Relaxed structures: Fm-3m LaS(100) on P-62m Pd2Si(11-21)

9 cells of LaS(100) on 3 of Pd2Si(11-21), with [01-3] along [11-2-6]; the film is strained by +4.7% and −1.4% in the plane and −0.4% along its normal. The learned potential PET-MAD placed the film on the substrate, for up to three pairs of terminations. DFT then relaxed up to 6 Å on each side of the interface, with the rest of the substrate held and the rest of the film rigid, and the same atoms of each slab alone.

The interface (36 La, 90 Pd, 36 S and 45 Si atoms), relaxed in r2SCAN+rVV10:
207
Lattice="-6.1629 7.252 0 -9.7188 -14.504 0 0 0 35.84" pbc="T T F"
Si -15.286 -7.95 6.916
Si -7.938 -7.95 6.916
Pd -12.588 -2.48 6.897
Pd -5.24 -2.48 6.897
Si -6.752 -0.698 6.916
Pd -4.055 4.772 6.897
Pd -9.228 -12.831 7.336
Pd -10.257 -7.453 7.334
Pd -8.043 -5.579 7.336
Pd -9.072 -0.201 7.334
Pd -1.724 -0.201 7.334
Pd -6.857 1.673 7.336
Pd -11.999 -11.807 7.394
Pd -10.814 -4.555 7.394
Pd -3.466 -4.555 7.394
Si -11.599 -9.365 7.833
Si -13.288 -4.566 7.829
Si -5.94 -4.566 7.829
Si -10.414 -2.113 7.833
Si -3.066 -2.113 7.833
Si -4.755 2.686 7.829
Pd -9.035 -10.003 7.899
Pd -13.081 -7.203 7.899
Pd -5.733 -7.203 7.899
Pd -7.85 -2.751 7.899
Pd -4.548 0.049 7.899
Pd -6.665 4.501 7.899
Si -10.908 -13.092 9.09
Si -9.723 -5.84 9.09
Si -8.537 1.412 9.09
Pd -15.507 -7.689 9.313
Pd -8.159 -7.689 9.313
Pd -6.973 -0.437 9.313
Pd -12.519 -2.568 9.681
Pd -5.171 -2.568 9.681
Pd -3.986 4.684 9.681
Pd -10.995 -10.706 9.76
Pd -12.068 -5.38 9.758
Pd -4.72 -5.38 9.758
Pd -9.809 -3.454 9.76
Pd -2.461 -3.454 9.76
Pd -3.535 1.872 9.758
Pd -8.661 -12.29 10.076
Pd -10.885 -7.938 10.073
Pd -7.476 -5.038 10.076
Pd -9.7 -0.686 10.073
Pd -2.351 -0.686 10.073
Pd -6.29 2.214 10.076
Si -8.904 -9.701 10.381
Si -13.399 -7.28 10.381
Si -6.051 -7.28 10.381
Si -7.718 -2.45 10.381
Si -4.866 -0.028 10.381
Si -6.533 4.802 10.381
Si -11.38 -3.902 11.538
Si -4.032 -3.901 11.538
Si -2.847 3.35 11.538
Pd -9.785 -5.78 11.566
Pd -8.6 1.472 11.566
Pd -1.251 1.472 11.566
Pd -7.993 -7.888 12.039
Pd -6.808 -0.636 12.039
Pd -5.623 6.616 12.039
Pd -7.551 -10.698 12.091
Pd -12.639 -8.777 12.091
Pd -6.366 -3.446 12.091
Pd -11.454 -1.525 12.091
Pd -4.106 -1.525 12.091
Pd -5.181 3.806 12.091
Pd -10.338 -10.397 12.547
Pd -12.462 -5.994 12.509
Pd -5.113 -6.003 12.511
Pd -9.147 -3.146 12.544
Pd -3.911 1.261 12.544
Pd -7.955 4.146 12.534
Si -9.338 -0.535 12.648
Si -6.472 1.844 12.601
Si -8.884 -12.606 12.661
Si -10.513 -7.775 12.665
Si -7.686 -5.372 12.663
Si -1.961 -0.513 12.708
Si -6.947 -9.174 13.913
Si -5.753 -1.91 13.912
Si -4.572 5.328 13.902
Pd -11.522 -3.771 13.999
Pd -4.196 -3.781 13.973
Pd -2.988 3.465 14.038
Pd -14.338 -6.804 14.429
Pd -9.604 -5.796 14.442
Pd -8.446 1.434 14.44
Pd -10.821 -13.094 14.453
Pd -9.228 -8.613 14.519
Pd -6.973 -6.792 14.476
Pd -8.056 -1.365 14.501
Pd -5.788 0.463 14.465
Pd -6.859 5.846 14.628
Pd -12.011 -8.368 14.698
Pd -10.824 -1.128 14.745
Pd -3.446 -1.098 14.691
Pd -5.815 3.272 14.681
Pd -8.129 -11.212 14.781
Pd -6.984 -3.94 14.758
Si -12.129 -5.857 15.034
Si -8.239 3.863 15.047
Si -10.574 -10.604 15.122
Si -4.771 -5.898 15.055
Si -9.428 -3.361 15.147
Si -3.576 1.394 15.129
Pd -14.183 -8.974 16.405
Pd -6.812 -9.021 16.438
Pd -5.547 -1.73 16.401
Si -9.647 -14.379 16.46
Si -8.42 -7.137 16.522
Si -7.253 0.127 16.451
Pd -10.832 -6.927 16.804
Pd -4.15 -4.159 16.787
Pd -9.902 -12.06 16.938
Pd -11.531 -4.137 16.889
Pd -9.615 0.317 16.866
Pd -2.303 0.308 16.879
Pd -7.567 2.504 16.92
Si -11.841 -9.088 17.032
Pd -13.588 -6.163 17.029
Pd -8.724 -4.829 16.963
Si -3.121 -1.971 16.96
Pd -2.972 3.172 16.969
Si -5.388 3.442 17.012
Pd -6.241 -6.208 17.134
Si -6.502 -3.835 17.149
Si -10.569 -1.906 17.075
Pd -5.061 1.092 17.095
Pd -9.435 -9.306 17.242
Pd -8.152 -2.069 17.207
Si -7.757 -11.098 17.3
Pd -6.933 5.287 17.685
La -11.435 -5.876 19.503
La -3.025 -4.321 19.535
La -3.963 -0.271 19.542
La -9.477 -13.971 19.633
La -6.275 -9.059 19.621
La -10.452 -9.984 19.84
La -8.251 -1.077 19.797
La -7.278 -5.063 19.922
La -4.887 3.71 19.892
S -13.048 -8.302 20.216
S -1.315 -1.95 20.198
S -2.32 2.092 20.235
S -7.828 -11.518 20.282
S -8.841 -7.494 20.256
S -4.645 -6.684 20.257
S -9.88 -3.489 20.287
S -5.572 -2.663 20.26
S -6.586 1.296 20.258
S -9.47 -13.973 22.903
S -10.45 -9.946 22.944
S -6.256 -9.116 22.919
S -11.436 -5.912 22.938
S -2.991 -4.3 22.923
S -8.197 -1.08 22.936
S -3.957 -0.276 22.916
S -4.937 3.751 22.945
S -7.227 -5.093 22.959
La -1.374 -1.887 23.039
La -7.849 -11.551 23.071
La -13.039 -8.318 23.05
La -8.85 -7.517 23.071
La -4.625 -6.705 23.072
La -9.847 -3.49 23.078
La -5.578 -2.68 23.067
La -6.562 1.331 23.07
La -2.341 2.129 23.066
La -9.48 -13.969 25.96
S -7.865 -11.549 25.954
La -10.454 -9.94 25.96
La -6.24 -9.134 25.96
S -13.054 -8.326 25.954
S -8.84 -7.521 25.954
S -4.626 -6.715 25.954
La -11.429 -5.911 25.96
La -7.215 -5.106 25.96
La -3.001 -4.3 25.96
S -9.814 -3.492 25.954
S -5.6 -2.686 25.954
S -1.386 -1.88 25.954
La -8.189 -1.077 25.96
La -3.975 -0.271 25.96
S -6.575 1.343 25.954
S -2.361 2.149 25.954
La -4.95 3.758 25.96
La -7.865 -11.552 28.739
La -13.053 -8.329 28.739
La -8.839 -7.523 28.739
La -4.625 -6.717 28.739
La -9.814 -3.494 28.739
La -5.6 -2.688 28.739
La -1.386 -1.883 28.739
La -6.574 1.341 28.739
La -2.36 2.146 28.739
S -9.483 -13.969 28.986
S -10.458 -9.94 28.986
S -6.244 -9.134 28.986
S -11.432 -5.911 28.986
S -7.218 -5.105 28.986
S -3.004 -4.3 28.986
S -8.193 -1.076 28.986
S -3.979 -0.271 28.986
S -4.953 3.758 28.986

The strained slab of Fm-3m LaS(100) alone (36 La and 36 S atoms), relaxed in r2SCAN+rVV10:
72
Lattice="-6.1629 7.252 0 -9.7188 -14.504 0 0 0 22.4" pbc="T T F"
S -7.849 -11.552 6.712
S -13.038 -8.329 6.712
S -8.823 -7.523 6.712
S -4.609 -6.718 6.712
S -9.797 -3.495 6.712
S -5.584 -2.689 6.712
S -1.369 -1.883 6.712
S -6.558 1.34 6.712
S -2.344 2.146 6.711
La -9.469 -13.969 6.95
La -10.444 -9.94 6.95
La -6.229 -9.135 6.95
La -11.417 -5.912 6.95
La -7.204 -5.106 6.95
La -2.99 -4.3 6.95
La -8.178 -1.077 6.95
La -4.938 3.757 6.95
La -3.964 -0.271 6.95
La -7.848 -11.553 9.726
La -13.035 -8.33 9.726
La -8.823 -7.524 9.726
La -4.609 -6.718 9.726
La -9.798 -3.495 9.726
La -5.582 -2.689 9.726
La -1.37 -1.883 9.726
La -6.556 1.339 9.726
La -2.344 2.146 9.726
S -9.468 -13.97 9.753
S -10.442 -9.942 9.753
S -6.229 -9.135 9.753
S -11.417 -5.912 9.753
S -7.203 -5.106 9.753
S -2.988 -4.301 9.753
S -8.177 -1.078 9.753
S -3.963 -0.272 9.753
S -4.938 3.758 9.753
S -7.85 -11.553 12.648
S -13.039 -8.33 12.648
S -8.825 -7.524 12.648
S -4.611 -6.718 12.648
S -9.799 -3.495 12.648
S -5.585 -2.689 12.648
S -1.371 -1.883 12.648
S -6.559 1.34 12.648
S -2.345 2.145 12.648
La -9.465 -13.972 12.653
La -10.439 -9.944 12.653
La -6.225 -9.138 12.653
La -11.414 -5.915 12.653
La -7.2 -5.109 12.653
La -2.986 -4.303 12.653
La -8.174 -1.08 12.653
La -3.96 -0.274 12.653
La -4.935 3.755 12.653
La -7.85 -11.555 15.433
La -13.038 -8.332 15.433
La -8.824 -7.526 15.433
La -4.61 -6.72 15.433
La -9.799 -3.497 15.433
La -5.585 -2.691 15.433
La -1.37 -1.886 15.433
La -6.559 1.337 15.433
La -2.345 2.143 15.433
S -9.468 -13.972 15.68
S -10.443 -9.943 15.68
S -6.229 -9.137 15.68
S -11.417 -5.914 15.68
S -7.203 -5.109 15.68
S -2.989 -4.303 15.68
S -8.177 -1.08 15.68
S -3.963 -0.274 15.68
S -4.938 3.755 15.68
